Relaxed crystal structures

Sb3TeI7 (P3m1), relaxed in r2SCAN+D4:
{"group": "P3m1", "cell": {"a": 8.576, "c": 6.978}, "sites": [["Sb", "3d", 0.1617, 0.8383, 0], ["Te", "1a", 0, 0, 0.2483], ["I", "1b", "1/3", "2/3", 0.72], ["I", "3d", 0.5019, 0.4981, 0.2464], ["I", "3d", 0.8336, 0.1664, 0.7404]]}

ZrIrSb (F-43m), relaxed in r2SCAN+D4:
{"group": "F-43m", "cell": {"a": 6.314}, "sites": [["Zr", "4a", 0, 0, 0], ["Sb", "4b", 0.5, 0.5, 0.5], ["Ir", "4c", 0.25, 0.25, 0.25]]}

HfIrSb (F-43m), relaxed in r2SCAN+D4:
{"group": "F-43m", "cell": {"a": 6.284}, "sites": [["Hf", "4a", 0, 0, 0], ["Sb", "4b", 0.5, 0.5, 0.5], ["Ir", "4c", 0.25, 0.25, 0.25]]}

HfRhSb (F-43m), relaxed in r2SCAN+D4:
{"group": "F-43m", "cell": {"a": 6.25}, "sites": [["Hf", "4a", 0, 0, 0], ["Sb", "4b", 0.5, 0.5, 0.5], ["Rh", "4c", 0.25, 0.25, 0.25]]}

ThIrSb (F-43m), relaxed in r2SCAN+D4:
{"group": "F-43m", "cell": {"a": 6.717}, "sites": [["Th", "4a", 0, 0, 0], ["Sb", "4b", 0.5, 0.5, 0.5], ["Ir", "4c", 0.25, 0.25, 0.25]]}

ThRhSb (F-43m), relaxed in r2SCAN+D4:
{"group": "F-43m", "cell": {"a": 6.683}, "sites": [["Th", "4a", 0, 0, 0], ["Sb", "4b", 0.5, 0.5, 0.5], ["Rh", "4c", 0.25, 0.25, 0.25]]}

HfZr2Ir3Sb3 (Imm2), relaxed in r2SCAN+D4:
{"group": "Imm2", "cell": {"a": 4.458, "b": 13.374, "c": 6.305}, "sites": [["Hf", "2a", 0, 0, 0], ["Zr", "4d", 0, 0.3334, -0.0005], ["Sb", "2a", 0, 0, 0.5003], ["Sb", "4d", 0, 0.3336, 0.4993], ["Ir", "2b", 0, 0.5, 0.2517], ["Ir", "4d", 0, 0.1659, 0.2486]]}

ThZr2Ir3Sb3 (Imm2), relaxed in r2SCAN+D4:
{"group": "Imm2", "cell": {"a": 4.548, "b": 13.703, "c": 6.479}, "sites": [["Th", "2a", 0, 0, 0], ["Zr", "4d", 0, 0.3338, 0.0055], ["Sb", "2a", 0, 0, 0.4969], ["Sb", "4d", 0, 0.3273, 0.5106], ["Ir", "2b", 0, 0.5, 0.2305], ["Ir", "4d", 0, 0.1721, 0.261]]}

ThZrIr2Sb2 (Pmn21), relaxed in r2SCAN+D4:
{"group": "Pmn2_1", "cell": {"a": 4.571, "b": 9.289, "c": 6.54}, "sites": [["Th", "2a", 0, 0.1241, 0], ["Zr", "2a", 0, 0.6186, 0.0001], ["Sb", "2a", 0, 0.142, 0.498], ["Sb", "2a", 0, 0.6163, 0.5058], ["Ir", "2a", 0, 0.8548, 0.2333], ["Ir", "2a", 0, 0.3843, 0.255]]}

AlSb (F-43m), relaxed in r2SCAN+D4:
{"group": "F-43m", "cell": {"a": 6.156}, "sites": [["Al", "4a", 0, 0, 0], ["Sb", "4c", 0.25, 0.25, 0.25]]}

GaAl3Sb4 (P-43m), relaxed in r2SCAN+D4:
{"group": "P-43m", "cell": {"a": 6.145}, "sites": [["Ga", "1a", 0, 0, 0], ["Al", "3c", 0, 0.5, 0.5], ["Sb", "4e", 0.2496, 0.2496, 0.2496]]}

GaAl3Sb4 (I-42m), relaxed in r2SCAN+D4:
{"group": "I-42m", "cell": {"a": 6.152, "c": 12.256}, "sites": [["Ga", "2a", 0, 0, 0], ["Al", "2b", 0, 0, 0.5], ["Al", "4d", 0, 0.5, 0.25], ["Sb", "8i", 0.249, 0.249, 0.1248]]}

ThZrIr2Sb2 (R3m), relaxed in r2SCAN+D4:
{"group": "R3m", "cell": {"a": 4.566, "c": 23.084}, "sites": [["Th", "3a", 0, 0, 0], ["Zr", "3a", 0, 0, 0.5004], ["Ir", "3a", 0, 0, 0.1281], ["Ir", "3a", 0, 0, 0.6158], ["Sb", "3a", 0, 0, 0.2448], ["Sb", "3a", 0, 0, 0.7573]]}

ThZrIr2Sb2 (P21/m), relaxed in r2SCAN+D4:
{"group": "P2_1/m", "cell": {"a": 7.084, "b": 4.397, "c": 8.138, "beta": 90.82}, "sites": [["Th", "2e", 0.0072, 0.25, 0.6861], ["Zr", "2e", 0.5014, 0.25, 0.829], ["Ir", "2e", 0.2836, 0.25, 0.4061], ["Ir", "2e", 0.7507, 0.25, 0.0837], ["Sb", "2e", 0.1786, 0.25, 0.0884], ["Sb", "2e", 0.6634, 0.25, 0.4049]]}

ThZrIr2Sb2 (I-42d), relaxed in r2SCAN+D4:
{"group": "I-42d", "cell": {"a": 6.538, "c": 13.002}, "sites": [["Th", "4a", 0, 0, 0], ["Zr", "4b", 0, 0, 0.5], ["Ir", "8d", 0.2696, 0.25, 0.125], ["Sb", "8c", 0, 0, 0.2534]]}
